Relaxed crystal structures

ZnSiN2 (Pna21), relaxed in r2SCANh:
{"group": "Pna2_1", "cell": {"a": 5.226, "b": 6.247, "c": 5.01}, "sites": [["Zn", "4a", 0.0837, 0.1244, 0], ["Si", "4a", 0.0726, 0.6252, 0.0013], ["N", "4a", 0.0553, 0.5986, 0.3472], ["N", "4a", 0.1078, 0.1521, 0.4062]]}

Zn16RuSi15N32 (P1), relaxed in r2SCANh:
{"group": "P1", "cell": {"a": 10.513, "b": 9.594, "c": 10.053, "alpha": 58.41, "beta": 90.02, "gamma": 56.85}, "sites": [["Ru", "1a", 0.224, 0.6327, 0.1809], ["Si", "1a", 0.7247, 0.6256, 0.1878], ["Si", "1a", 0.2229, 0.6256, 0.6894], ["Si", "1a", 0.7233, 0.6254, 0.688], ["Si", "1a", 0.2768, 0.3705, 0.0623], ["Si", "1a", 0.7773, 0.3745, 0.0632], ["Si", "1a", 0.2758, 0.3737, 0.5681], ["Si", "1a", 0.7772, 0.3746, 0.5633], ["Si", "1a", 0.354, 0.878, 0.0618], ["Si", "1a", 0.8408, 0.881, 0.0604], ["Si", "1a", 0.3488, 0.8749, 0.5633], ["Si", "1a", 0.8477, 0.875, 0.5637], ["Si", "1a", 0.1515, 0.1243, 0.1881], ["Si", "1a", 0.6508, 0.1256, 0.1881], ["Si", "1a", 0.1517, 0.1246, 0.6885], ["Si", "1a", 0.6491, 0.1269, 0.6874], ["Zn", "1a", 0.4817, 0.1204, 0.4413], ["Zn", "1a", 0.9811, 0.1242, 0.4379], ["Zn", "1a", 0.4784, 0.1274, 0.9372], ["Zn", "1a", 0.9784, 0.1288, 0.9361], ["Zn", "1a", 0.017, 0.879, 0.3131], ["Zn", "1a", 0.5215, 0.8748, 0.3132], ["Zn", "1a", 0.0165, 0.8789, 0.807], ["Zn", "1a", 0.5208, 0.8759, 0.8117], ["Zn", "1a", 0.1032, 0.3749, 0.3141], ["Zn", "1a", 0.6122, 0.3696, 0.3161], ["Zn", "1a", 0.1014, 0.3765, 0.8112], ["Zn", "1a", 0.6047, 0.376, 0.8118], ["Zn", "1a", 0.3979, 0.6239, 0.4402], ["Zn", "1a", 0.8958, 0.6245, 0.4378], ["Zn", "1a", 0.3994, 0.6229, 0.9352], ["Zn", "1a", 0.8959, 0.6243, 0.9384], ["N", "1a", 0.2268, 0.6029, 0.3886], ["N", "1a", 0.7285, 0.5985, 0.374], ["N", "1a", 0.2283, 0.5982, 0.8768], ["N", "1a", 0.7285, 0.5985, 0.8742], ["N", "1a", 0.2752, 0.3807, 0.2304], ["N", "1a", 0.7746, 0.4013, 0.2223], ["N", "1a", 0.2698, 0.4009, 0.7271], ["N", "1a", 0.7715, 0.4025, 0.722], ["N", "1a", 0.328, 0.9015, 0.2224], ["N", "1a", 0.8255, 0.9019, 0.223], ["N", "1a", 0.3271, 0.903, 0.7216], ["N", "1a", 0.8237, 0.9025, 0.7223], ["N", "1a", 0.1733, 0.0971, 0.3744], ["N", "1a", 0.673, 0.0984, 0.3744], ["N", "1a", 0.1748, 0.0962, 0.8756], ["N", "1a", 0.6668, 0.1037, 0.8717], ["N", "1a", 0.4791, 0.1511, 0.1266], ["N", "1a", 0.9784, 0.1519, 0.1272], ["N", "1a", 0.4763, 0.1541, 0.6266], ["N", "1a", 0.9785, 0.1532, 0.6262], ["N", "1a", 0.0017, 0.8722, 0.0102], ["N", "1a", 0.5252, 0.8517, 0.0272], ["N", "1a", 0.0208, 0.8486, 0.5321], ["N", "1a", 0.5223, 0.8461, 0.53], ["N", "1a", 0.129, 0.3471, 0.0275], ["N", "1a", 0.6326, 0.3456, 0.0297], ["N", "1a", 0.1299, 0.348, 0.5307], ["N", "1a", 0.6316, 0.3469, 0.5302], ["N", "1a", 0.3924, 0.6472, 0.1235], ["N", "1a", 0.8698, 0.6532, 0.1269], ["N", "1a", 0.3696, 0.652, 0.6298], ["N", "1a", 0.8687, 0.6529, 0.6266]]}

Zn16TiSi15N32 (P1), relaxed in r2SCANh:
{"group": "P1", "cell": {"a": 10.509, "b": 9.586, "c": 10.047, "alpha": 58.45, "beta": 90.04, "gamma": 56.81}, "sites": [["Ti", "1a", 0.226, 0.6253, 0.1876], ["Si", "1a", 0.7248, 0.6262, 0.1874], ["Si", "1a", 0.2232, 0.6247, 0.6899], ["Si", "1a", 0.7233, 0.6255, 0.6879], ["Si", "1a", 0.2772, 0.3696, 0.0633], ["Si", "1a", 0.7773, 0.3747, 0.0631], ["Si", "1a", 0.2759, 0.3732, 0.5693], ["Si", "1a", 0.777, 0.3748, 0.5631], ["Si", "1a", 0.3538, 0.8766, 0.0616], ["Si", "1a", 0.8427, 0.8814, 0.0596], ["Si", "1a", 0.3486, 0.8749, 0.5633], ["Si", "1a", 0.848, 0.8752, 0.5637], ["Si", "1a", 0.1516, 0.1242, 0.188], ["Si", "1a", 0.6509, 0.1258, 0.188], ["Si", "1a", 0.1516, 0.125, 0.6884], ["Si", "1a", 0.6493, 0.127, 0.6876], ["Zn", "1a", 0.4821, 0.1202, 0.4412], ["Zn", "1a", 0.9808, 0.124, 0.4381], ["Zn", "1a", 0.4792, 0.1263, 0.9381], ["Zn", "1a", 0.9796, 0.1276, 0.9361], ["Zn", "1a", 0.0171, 0.8788, 0.3127], ["Zn", "1a", 0.5213, 0.875, 0.3129], ["Zn", "1a", 0.018, 0.8775, 0.8093], ["Zn", "1a", 0.5208, 0.8757, 0.8123], ["Zn", "1a", 0.1027, 0.3751, 0.3135], ["Zn", "1a", 0.6104, 0.3724, 0.314], ["Zn", "1a", 0.1015, 0.3765, 0.8117], ["Zn", "1a", 0.6047, 0.376, 0.812], ["Zn", "1a", 0.3978, 0.6248, 0.4393], ["Zn", "1a", 0.8953, 0.6254, 0.4372], ["Zn", "1a", 0.3983, 0.6236, 0.9357], ["Zn", "1a", 0.8958, 0.6246, 0.9381], ["N", "1a", 0.2278, 0.5998, 0.3872], ["N", "1a", 0.7289, 0.5984, 0.3741], ["N", "1a", 0.2286, 0.5974, 0.8769], ["N", "1a", 0.7286, 0.5987, 0.8741], ["N", "1a", 0.2747, 0.3835, 0.2282], ["N", "1a", 0.7746, 0.4015, 0.2224], ["N", "1a", 0.2703, 0.3995, 0.7285], ["N", "1a", 0.7716, 0.4022, 0.7222], ["N", "1a", 0.3283, 0.9013, 0.2224], ["N", "1a", 0.8259, 0.9024, 0.2225], ["N", "1a", 0.3272, 0.9026, 0.722], ["N", "1a", 0.8248, 0.9026, 0.7227], ["N", "1a", 0.173, 0.0973, 0.3744], ["N", "1a", 0.6729, 0.099, 0.3744], ["N", "1a", 0.1748, 0.0974, 0.8749], ["N", "1a", 0.6668, 0.1038, 0.8719], ["N", "1a", 0.4796, 0.1506, 0.1271], ["N", "1a", 0.9786, 0.1514, 0.1272], ["N", "1a", 0.4765, 0.1539, 0.6269], ["N", "1a", 0.9786, 0.1525, 0.6267], ["N", "1a", 0.007, 0.8661, 0.0163], ["N", "1a", 0.525, 0.8519, 0.0275], ["N", "1a", 0.0213, 0.848, 0.5315], ["N", "1a", 0.522, 0.8466, 0.5298], ["N", "1a", 0.1288, 0.3473, 0.0277], ["N", "1a", 0.6319, 0.3467, 0.0296], ["N", "1a", 0.1297, 0.3485, 0.5303], ["N", "1a", 0.631, 0.3477, 0.5296], ["N", "1a", 0.3866, 0.6502, 0.1235], ["N", "1a", 0.8701, 0.6538, 0.1264], ["N", "1a", 0.3695, 0.6517, 0.6291], ["N", "1a", 0.8685, 0.6534, 0.6264]]}

Zn16SnSi15N32 (P1), relaxed in r2SCANh:
{"group": "P1", "cell": {"a": 10.53, "b": 9.612, "c": 10.076, "alpha": 58.38, "beta": 90.01, "gamma": 56.85}, "sites": [["Sn", "1a", 0.2252, 0.6277, 0.1874], ["Si", "1a", 0.7257, 0.6268, 0.1866], ["Si", "1a", 0.223, 0.6243, 0.6924], ["Si", "1a", 0.7229, 0.6261, 0.6873], ["Si", "1a", 0.2776, 0.3669, 0.0642], ["Si", "1a", 0.7781, 0.3747, 0.0628], ["Si", "1a", 0.2753, 0.3745, 0.5717], ["Si", "1a", 0.7773, 0.3757, 0.5623], ["Si", "1a", 0.3561, 0.8766, 0.061], ["Si", "1a", 0.84, 0.8849, 0.0574], ["Si", "1a", 0.3488, 0.8745, 0.5637], ["Si", "1a", 0.847, 0.8754, 0.5642], ["Si", "1a", 0.1521, 0.1226, 0.188], ["Si", "1a", 0.6512, 0.1257, 0.1879], ["Si", "1a", 0.1519, 0.1256, 0.6881], ["Si", "1a", 0.6481, 0.1285, 0.6868], ["Zn", "1a", 0.4837, 0.1163, 0.443], ["Zn", "1a", 0.9814, 0.1241, 0.4382], ["Zn", "1a", 0.479, 0.1269, 0.9384], ["Zn", "1a", 0.9768, 0.1335, 0.9333], ["Zn", "1a", 0.014, 0.8824, 0.3158], ["Zn", "1a", 0.5217, 0.8746, 0.3127], ["Zn", "1a", 0.0145, 0.8817, 0.804], ["Zn", "1a", 0.521, 0.8769, 0.8112], ["Zn", "1a", 0.102, 0.3709, 0.3154], ["Zn", "1a", 0.616, 0.369, 0.3158], ["Zn", "1a", 0.1005, 0.3763, 0.8119], ["Zn", "1a", 0.6057, 0.3754, 0.8125], ["Zn", "1a", 0.4004, 0.6243, 0.4442], ["Zn", "1a", 0.8952, 0.626, 0.4366], ["Zn", "1a", 0.4009, 0.6232, 0.9331], ["Zn", "1a", 0.8963, 0.624, 0.9384], ["N", "1a", 0.227, 0.6049, 0.397], ["N", "1a", 0.7289, 0.599, 0.373], ["N", "1a", 0.2285, 0.5972, 0.8795], ["N", "1a", 0.7285, 0.5989, 0.8735], ["N", "1a", 0.2763, 0.3701, 0.2334], ["N", "1a", 0.7771, 0.4016, 0.2215], ["N", "1a", 0.2695, 0.3995, 0.7312], ["N", "1a", 0.7705, 0.4044, 0.7202], ["N", "1a", 0.3288, 0.9, 0.2222], ["N", "1a", 0.826, 0.9028, 0.222], ["N", "1a", 0.327, 0.9048, 0.7205], ["N", "1a", 0.8221, 0.9037, 0.722], ["N", "1a", 0.1736, 0.0939, 0.3749], ["N", "1a", 0.6733, 0.0989, 0.3742], ["N", "1a", 0.1757, 0.0956, 0.8755], ["N", "1a", 0.6644, 0.106, 0.8705], ["N", "1a", 0.4803, 0.15, 0.1269], ["N", "1a", 0.9786, 0.1513, 0.127], ["N", "1a", 0.4747, 0.1572, 0.6252], ["N", "1a", 0.9786, 0.1547, 0.6251], ["N", "1a", 0.9962, 0.8819, 0.0036], ["N", "1a", 0.5265, 0.8527, 0.0265], ["N", "1a", 0.0208, 0.8481, 0.5348], ["N", "1a", 0.5221, 0.8453, 0.53], ["N", "1a", 0.1289, 0.3457, 0.0274], ["N", "1a", 0.6336, 0.3453, 0.03], ["N", "1a", 0.1298, 0.3497, 0.5305], ["N", "1a", 0.6319, 0.3476, 0.5297], ["N", "1a", 0.3977, 0.6465, 0.1216], ["N", "1a", 0.8708, 0.6548, 0.126], ["N", "1a", 0.37, 0.6508, 0.6329], ["N", "1a", 0.868, 0.6539, 0.6259]]}

Zn16Si16PN31 (P1), relaxed in r2SCANh:
{"group": "P1", "cell": {"a": 10.56, "b": 9.612, "c": 10.072, "alpha": 58.5, "beta": 90.08, "gamma": 56.89}, "sites": [["Si", "1a", 0.2252, 0.6277, 0.1874], ["Si", "1a", 0.6935, 0.6513, 0.1713], ["Si", "1a", 0.1997, 0.6522, 0.6667], ["Si", "1a", 0.6946, 0.6582, 0.6673], ["Si", "1a", 0.2515, 0.4041, 0.0438], ["Si", "1a", 0.7488, 0.4051, 0.0444], ["Si", "1a", 0.2528, 0.3996, 0.547], ["Si", "1a", 0.7512, 0.4031, 0.5442], ["Si", "1a", 0.3241, 0.9024, 0.0449], ["Si", "1a", 0.8001, 0.9067, 0.0476], ["Si", "1a", 0.323, 0.9039, 0.5446], ["Si", "1a", 0.822, 0.9026, 0.5418], ["Si", "1a", 0.1261, 0.1562, 0.1699], ["Si", "1a", 0.6223, 0.1553, 0.1696], ["Si", "1a", 0.1256, 0.1561, 0.6662], ["Si", "1a", 0.6238, 0.1518, 0.6705], ["Zn", "1a", 0.4576, 0.1462, 0.423], ["Zn", "1a", 0.9558, 0.1553, 0.4121], ["Zn", "1a", 0.4451, 0.1558, 0.9189], ["Zn", "1a", 0.9506, 0.1917, 0.908], ["Zn", "1a", -0.0059, 0.9036, 0.2858], ["Zn", "1a", 0.4927, 0.9055, 0.293], ["Zn", "1a", -0.0066, 0.9103, 0.7609], ["Zn", "1a", 0.4935, 0.9033, 0.7948], ["Zn", "1a", 0.0779, 0.4089, 0.2907], ["Zn", "1a", 0.5875, 0.3941, 0.3013], ["Zn", "1a", 0.0785, 0.4084, 0.7921], ["Zn", "1a", 0.5802, 0.4011, 0.794], ["Zn", "1a", 0.3743, 0.6525, 0.4211], ["Zn", "1a", 0.8691, 0.6484, 0.4218], ["Zn", "1a", 0.3709, 0.6518, 0.9193], ["Zn", "1a", 0.8683, 0.6554, 0.9181], ["N", "1a", 0.2124, 0.6189, 0.3633], ["N", "1a", 0.6976, 0.6294, 0.3548], ["N", "1a", 0.2079, 0.622, 0.8534], ["N", "1a", 0.7009, 0.6281, 0.855], ["N", "1a", 0.2543, 0.4202, 0.2095], ["N", "1a", 0.7443, 0.4285, 0.2048], ["N", "1a", 0.2442, 0.4305, 0.703], ["N", "1a", 0.7412, 0.4382, 0.6988], ["N", "1a", 0.2987, 0.9329, 0.2023], ["N", "1a", 0.7944, 0.9279, 0.209], ["N", "1a", 0.3006, 0.9301, 0.7041], ["N", "1a", 0.7964, 0.9309, 0.6994], ["N", "1a", 0.1496, 0.1281, 0.3557], ["N", "1a", 0.6469, 0.1265, 0.3555], ["N", "1a", 0.1527, 0.129, 0.8525], ["N", "1a", 0.6331, 0.1312, 0.8543], ["N", "1a", 0.4507, 0.1815, 0.108], ["N", "1a", 0.9518, 0.1869, 0.1108], ["N", "1a", 0.4521, 0.178, 0.609], ["N", "1a", 0.9515, 0.1914, 0.5958], ["P", "1a", 0.9917, 0.904, -0.0159], ["N", "1a", 0.4954, 0.8756, 0.0113], ["N", "1a", -0.0038, 0.8751, 0.5094], ["N", "1a", 0.4948, 0.8776, 0.5103], ["N", "1a", 0.104, 0.3796, 0.0105], ["N", "1a", 0.6061, 0.3736, 0.011], ["N", "1a", 0.105, 0.3784, 0.5083], ["N", "1a", 0.6076, 0.3714, 0.5157], ["N", "1a", 0.3601, 0.6684, 0.1164], ["N", "1a", 0.8378, 0.6773, 0.1106], ["N", "1a", 0.3442, 0.6818, 0.6072], ["N", "1a", 0.8429, 0.68, 0.6081]]}

HgZn15Si16N32 (P1), relaxed in r2SCANh:
{"group": "P1", "cell": {"a": 10.478, "b": 9.602, "c": 10.063, "alpha": 58.35, "beta": 89.94, "gamma": 56.92}, "sites": [["Si", "1a", 0.226, 0.6253, 0.1876], ["Si", "1a", 0.73, 0.6201, 0.1901], ["Si", "1a", 0.2282, 0.62, 0.6907], ["Si", "1a", 0.7324, 0.6135, 0.6923], ["Si", "1a", 0.279, 0.3731, 0.0609], ["Si", "1a", 0.7823, 0.3699, 0.0649], ["Si", "1a", 0.2793, 0.372, 0.5684], ["Si", "1a", 0.784, 0.3676, 0.5659], ["Si", "1a", 0.3543, 0.8692, 0.0654], ["Si", "1a", 0.855, 0.8705, 0.0657], ["Si", "1a", 0.3539, 0.8644, 0.5665], ["Si", "1a", 0.8558, 0.8702, 0.565], ["Si", "1a", 0.1569, 0.1195, 0.1901], ["Si", "1a", 0.6583, 0.1214, 0.1875], ["Si", "1a", 0.1578, 0.1187, 0.6898], ["Si", "1a", 0.6587, 0.1201, 0.6943], ["Hg", "1a", 0.4794, 0.1168, 0.4457], ["Zn", "1a", 0.9851, 0.1194, 0.4388], ["Zn", "1a", 0.4851, 0.1204, 0.9386], ["Zn", "1a", 0.987, 0.1184, 0.9412], ["Zn", "1a", 0.0258, 0.8704, 0.3151], ["Zn", "1a", 0.5263, 0.8688, 0.311], ["Zn", "1a", 0.0259, 0.8711, 0.8144], ["Zn", "1a", 0.5271, 0.8653, 0.8197], ["Zn", "1a", 0.1061, 0.372, 0.3137], ["Zn", "1a", 0.6107, 0.3719, 0.3141], ["Zn", "1a", 0.1075, 0.3699, 0.8143], ["Zn", "1a", 0.6103, 0.3719, 0.8131], ["Zn", "1a", 0.4016, 0.6184, 0.4398], ["Zn", "1a", 0.9011, 0.62, 0.4397], ["Zn", "1a", 0.4013, 0.6187, 0.9401], ["Zn", "1a", 0.9013, 0.6201, 0.9391], ["N", "1a", 0.2342, 0.5915, 0.3772], ["N", "1a", 0.736, 0.591, 0.3769], ["N", "1a", 0.2326, 0.5958, 0.8746], ["N", "1a", 0.7348, 0.5929, 0.8757], ["N", "1a", 0.2591, 0.4174, 0.2086], ["N", "1a", 0.7781, 0.3977, 0.2234], ["N", "1a", 0.2729, 0.3985, 0.727], ["N", "1a", 0.7829, 0.3896, 0.7276], ["N", "1a", 0.3314, 0.8961, 0.2243], ["N", "1a", 0.8331, 0.8957, 0.225], ["N", "1a", 0.3335, 0.8952, 0.724], ["N", "1a", 0.8313, 0.8983, 0.7241], ["N", "1a", 0.1801, 0.0917, 0.3766], ["N", "1a", 0.6908, 0.0951, 0.3708], ["N", "1a", 0.1802, 0.0916, 0.876], ["N", "1a", 0.6804, 0.0946, 0.8788], ["N", "1a", 0.483, 0.1493, 0.1289], ["N", "1a", 0.9835, 0.1468, 0.1298], ["N", "1a", 0.4835, 0.1463, 0.6487], ["N", "1a", 0.9847, 0.1458, 0.6283], ["N", "1a", 0.026, 0.848, 0.0297], ["N", "1a", 0.5281, 0.8417, 0.0337], ["N", "1a", 0.0292, 0.842, 0.532], ["N", "1a", 0.5317, 0.8187, 0.5358], ["N", "1a", 0.1349, 0.342, 0.03], ["N", "1a", 0.6354, 0.3449, 0.0284], ["N", "1a", 0.1357, 0.3424, 0.5317], ["N", "1a", 0.6364, 0.3422, 0.5322], ["N", "1a", 0.3755, 0.6467, 0.1294], ["N", "1a", 0.8743, 0.6498, 0.1272], ["N", "1a", 0.3747, 0.6435, 0.6299], ["N", "1a", 0.8739, 0.6494, 0.6277]]}

Zn16OsSi15N32 (P1), relaxed in r2SCANh:
{"group": "P1", "cell": {"a": 10.522, "b": 9.603, "c": 10.056, "alpha": 58.39, "beta": 90, "gamma": 56.84}, "sites": [["Os", "1a", 0.2236, 0.6317, 0.1783], ["Si", "1a", 0.7249, 0.6258, 0.1876], ["Si", "1a", 0.2228, 0.6257, 0.6898], ["Si", "1a", 0.7234, 0.6252, 0.688], ["Si", "1a", 0.2773, 0.3687, 0.0622], ["Si", "1a", 0.7776, 0.3743, 0.0633], ["Si", "1a", 0.2755, 0.3749, 0.5676], ["Si", "1a", 0.7774, 0.3746, 0.5633], ["Si", "1a", 0.3551, 0.8778, 0.062], ["Si", "1a", 0.8394, 0.8825, 0.0598], ["Si", "1a", 0.3489, 0.8747, 0.5634], ["Si", "1a", 0.8475, 0.8751, 0.5637], ["Si", "1a", 0.1516, 0.1238, 0.1882], ["Si", "1a", 0.6509, 0.1256, 0.1881], ["Si", "1a", 0.152, 0.1247, 0.6886], ["Si", "1a", 0.6487, 0.1274, 0.6872], ["Zn", "1a", 0.4826, 0.1182, 0.4427], ["Zn", "1a", 0.9812, 0.1242, 0.4379], ["Zn", "1a", 0.4781, 0.1279, 0.9366], ["Zn", "1a", 0.9784, 0.1296, 0.9359], ["Zn", "1a", 0.0172, 0.8787, 0.3137], ["Zn", "1a", 0.5218, 0.8744, 0.3134], ["Zn", "1a", 0.0153, 0.8805, 0.8054], ["Zn", "1a", 0.5209, 0.8761, 0.8116], ["Zn", "1a", 0.103, 0.3738, 0.315], ["Zn", "1a", 0.6134, 0.3692, 0.3165], ["Zn", "1a", 0.1013, 0.3765, 0.8108], ["Zn", "1a", 0.6048, 0.3761, 0.8117], ["Zn", "1a", 0.3979, 0.6237, 0.4405], ["Zn", "1a", 0.8959, 0.6246, 0.4377], ["Zn", "1a", 0.4004, 0.623, 0.935], ["Zn", "1a", 0.896, 0.6242, 0.9384], ["N", "1a", 0.227, 0.6034, 0.3884], ["N", "1a", 0.7287, 0.5984, 0.3739], ["N", "1a", 0.2284, 0.5979, 0.8778], ["N", "1a", 0.7286, 0.5985, 0.8742], ["N", "1a", 0.2763, 0.3768, 0.2315], ["N", "1a", 0.7751, 0.4013, 0.2222], ["N", "1a", 0.2694, 0.4015, 0.7271], ["N", "1a", 0.7717, 0.4024, 0.722], ["N", "1a", 0.3283, 0.9014, 0.2225], ["N", "1a", 0.8256, 0.902, 0.223], ["N", "1a", 0.3272, 0.9034, 0.7213], ["N", "1a", 0.8231, 0.9028, 0.7221], ["N", "1a", 0.1734, 0.0966, 0.3744], ["N", "1a", 0.6729, 0.0986, 0.3744], ["N", "1a", 0.1753, 0.0957, 0.8759], ["N", "1a", 0.6657, 0.1047, 0.8712], ["N", "1a", 0.4796, 0.1505, 0.1265], ["N", "1a", 0.9786, 0.1517, 0.1274], ["N", "1a", 0.4759, 0.1548, 0.6262], ["N", "1a", 0.9788, 0.1535, 0.626], ["N", "1a", -0.0004, 0.8743, 0.0086], ["N", "1a", 0.5257, 0.8522, 0.0269], ["N", "1a", 0.0206, 0.8487, 0.5327], ["N", "1a", 0.5225, 0.8453, 0.5303], ["N", "1a", 0.1289, 0.3467, 0.0272], ["N", "1a", 0.633, 0.3454, 0.0298], ["N", "1a", 0.13, 0.3483, 0.5307], ["N", "1a", 0.632, 0.3468, 0.5304], ["N", "1a", 0.3939, 0.6472, 0.1236], ["N", "1a", 0.87, 0.6536, 0.1268], ["N", "1a", 0.3695, 0.6519, 0.6304], ["N", "1a", 0.8685, 0.6531, 0.6264]]}

Zn16Si16N31H (P1), relaxed in r2SCANh:
{"group": "P1", "cell": {"a": 10.623, "b": 9.553, "c": 9.985, "alpha": 58.81, "beta": 90.68, "gamma": 56.54}, "sites": [["Si", "1a", 0.2252, 0.6277, 0.1874], ["Si", "1a", 0.7186, 0.5927, 0.2137], ["Si", "1a", 0.2222, 0.6064, 0.7033], ["Si", "1a", 0.7253, 0.5979, 0.7117], ["Si", "1a", 0.2718, 0.3593, 0.0789], ["Si", "1a", 0.7773, 0.3467, 0.0841], ["Si", "1a", 0.2745, 0.3584, 0.5745], ["Si", "1a", 0.778, 0.3478, 0.588], ["Si", "1a", 0.3531, 0.852, 0.0816], ["Si", "1a", 0.8247, 0.842, 0.0945], ["Si", "1a", 0.3497, 0.8519, 0.5815], ["Si", "1a", 0.8496, 0.8503, 0.587], ["Si", "1a", 0.1504, 0.1037, 0.205], ["Si", "1a", 0.6463, 0.1044, 0.2099], ["Si", "1a", 0.1537, 0.1053, 0.7041], ["Si", "1a", 0.6513, 0.1006, 0.7102], ["Zn", "1a", 0.4745, 0.1087, 0.4518], ["Zn", "1a", 0.9843, 0.0985, 0.4576], ["Zn", "1a", 0.4715, 0.1074, 0.955], ["Zn", "1a", 1.0023, 0.0699, 0.9655], ["Zn", "1a", 0.0147, 0.8548, 0.3267], ["Zn", "1a", 0.518, 0.8541, 0.3318], ["Zn", "1a", 0.0297, 0.8557, 0.8365], ["Zn", "1a", 0.5195, 0.8547, 0.8305], ["Zn", "1a", 0.1032, 0.3603, 0.3252], ["Zn", "1a", 0.6112, 0.3431, 0.3404], ["Zn", "1a", 0.1053, 0.355, 0.8298], ["Zn", "1a", 0.6071, 0.3495, 0.833], ["Zn", "1a", 0.3947, 0.603, 0.455], ["Zn", "1a", 0.8939, 0.5959, 0.4637], ["Zn", "1a", 0.3993, 0.6003, 0.9569], ["Zn", "1a", 0.8936, 0.5999, 0.9595], ["N", "1a", 0.2245, 0.5859, 0.3829], ["N", "1a", 0.7248, 0.5738, 0.3974], ["N", "1a", 0.2285, 0.5797, 0.8904], ["N", "1a", 0.7272, 0.5746, 0.8964], ["N", "1a", 0.2611, 0.401, 0.23], ["N", "1a", 0.7716, 0.3679, 0.2474], ["N", "1a", 0.2687, 0.3839, 0.7362], ["N", "1a", 0.7783, 0.3676, 0.7516], ["N", "1a", 0.3274, 0.8798, 0.2409], ["N", "1a", 0.8194, 0.8755, 0.2488], ["N", "1a", 0.3287, 0.8788, 0.7413], ["N", "1a", 0.8334, 0.8753, 0.7505], ["N", "1a", 0.1726, 0.0787, 0.3913], ["N", "1a", 0.67, 0.0744, 0.3982], ["N", "1a", 0.179, 0.0791, 0.8897], ["N", "1a", 0.6652, 0.0763, 0.8962], ["N", "1a", 0.4738, 0.1334, 0.147], ["N", "1a", 0.9798, 0.1266, 0.1445], ["N", "1a", 0.4779, 0.1321, 0.6431], ["N", "1a", 0.981, 0.1316, 0.6446], ["H", "1a", 0.9795, 0.7763, 0.0842], ["N", "1a", 0.5218, 0.826, 0.0487], ["N", "1a", 0.0179, 0.8276, 0.5464], ["N", "1a", 0.5219, 0.8231, 0.55], ["N", "1a", 0.129, 0.3282, 0.0471], ["N", "1a", 0.6318, 0.3205, 0.0504], ["N", "1a", 0.1301, 0.3296, 0.5433], ["N", "1a", 0.6326, 0.3215, 0.555], ["N", "1a", 0.3891, 0.6188, 0.1518], ["N", "1a", 0.8593, 0.6167, 0.1533], ["N", "1a", 0.3685, 0.6301, 0.6452], ["N", "1a", 0.8683, 0.6281, 0.6508]]}

Zn16MoSi15N32 (P1), relaxed in r2SCANh:
{"group": "P1", "cell": {"a": 10.532, "b": 9.602, "c": 10.059, "alpha": 58.43, "beta": 90.04, "gamma": 56.82}, "sites": [["Mo", "1a", 0.2263, 0.6284, 0.1831], ["Si", "1a", 0.7252, 0.6262, 0.1872], ["Si", "1a", 0.2227, 0.6249, 0.6909], ["Si", "1a", 0.7231, 0.6254, 0.6878], ["Si", "1a", 0.2772, 0.3675, 0.0633], ["Si", "1a", 0.7777, 0.3743, 0.0631], ["Si", "1a", 0.2752, 0.3741, 0.57], ["Si", "1a", 0.7772, 0.3748, 0.563], ["Si", "1a", 0.3559, 0.8773, 0.0611], ["Si", "1a", 0.8396, 0.8835, 0.0585], ["Si", "1a", 0.3486, 0.8746, 0.5634], ["Si", "1a", 0.8472, 0.8751, 0.564], ["Si", "1a", 0.1517, 0.1233, 0.188], ["Si", "1a", 0.6508, 0.1257, 0.1881], ["Si", "1a", 0.1517, 0.1248, 0.6885], ["Si", "1a", 0.6482, 0.1278, 0.6872], ["Zn", "1a", 0.4827, 0.118, 0.4425], ["Zn", "1a", 0.9813, 0.1237, 0.4382], ["Zn", "1a", 0.4785, 0.1276, 0.9375], ["Zn", "1a", 0.9782, 0.1299, 0.9351], ["Zn", "1a", 0.0158, 0.8797, 0.314], ["Zn", "1a", 0.5216, 0.8743, 0.3132], ["Zn", "1a", 0.0152, 0.8801, 0.8063], ["Zn", "1a", 0.5208, 0.8762, 0.8116], ["Zn", "1a", 0.1024, 0.3733, 0.3147], ["Zn", "1a", 0.6143, 0.3694, 0.3158], ["Zn", "1a", 0.1006, 0.3764, 0.8113], ["Zn", "1a", 0.605, 0.3758, 0.8119], ["Zn", "1a", 0.3982, 0.624, 0.4412], ["Zn", "1a", 0.8952, 0.6252, 0.4371], ["Zn", "1a", 0.4004, 0.6229, 0.9343], ["Zn", "1a", 0.8958, 0.6241, 0.9384], ["N", "1a", 0.2266, 0.6025, 0.3916], ["N", "1a", 0.7287, 0.5983, 0.3738], ["N", "1a", 0.2284, 0.5973, 0.8787], ["N", "1a", 0.7284, 0.5985, 0.874], ["N", "1a", 0.2757, 0.3752, 0.2314], ["N", "1a", 0.776, 0.4012, 0.2221], ["N", "1a", 0.2692, 0.4, 0.7295], ["N", "1a", 0.7712, 0.4028, 0.7216], ["N", "1a", 0.3285, 0.9007, 0.2223], ["N", "1a", 0.8253, 0.9024, 0.2226], ["N", "1a", 0.3271, 0.9035, 0.7212], ["N", "1a", 0.8229, 0.903, 0.7223], ["N", "1a", 0.1732, 0.0958, 0.3746], ["N", "1a", 0.6728, 0.0987, 0.3744], ["N", "1a", 0.1754, 0.0956, 0.8757], ["N", "1a", 0.6646, 0.1055, 0.8709], ["N", "1a", 0.4798, 0.1501, 0.1269], ["N", "1a", 0.9786, 0.1511, 0.1273], ["N", "1a", 0.4753, 0.1554, 0.6261], ["N", "1a", 0.9786, 0.1533, 0.6261], ["N", "1a", -0.0007, 0.875, 0.0091], ["N", "1a", 0.5262, 0.853, 0.0266], ["N", "1a", 0.0206, 0.8482, 0.5333], ["N", "1a", 0.522, 0.8454, 0.5302], ["N", "1a", 0.1286, 0.3463, 0.0272], ["N", "1a", 0.633, 0.3454, 0.0299], ["N", "1a", 0.1296, 0.3485, 0.5308], ["N", "1a", 0.6316, 0.3472, 0.53], ["N", "1a", 0.3955, 0.6475, 0.1225], ["N", "1a", 0.8701, 0.654, 0.1264], ["N", "1a", 0.3693, 0.6514, 0.631], ["N", "1a", 0.8679, 0.6535, 0.6262]]}
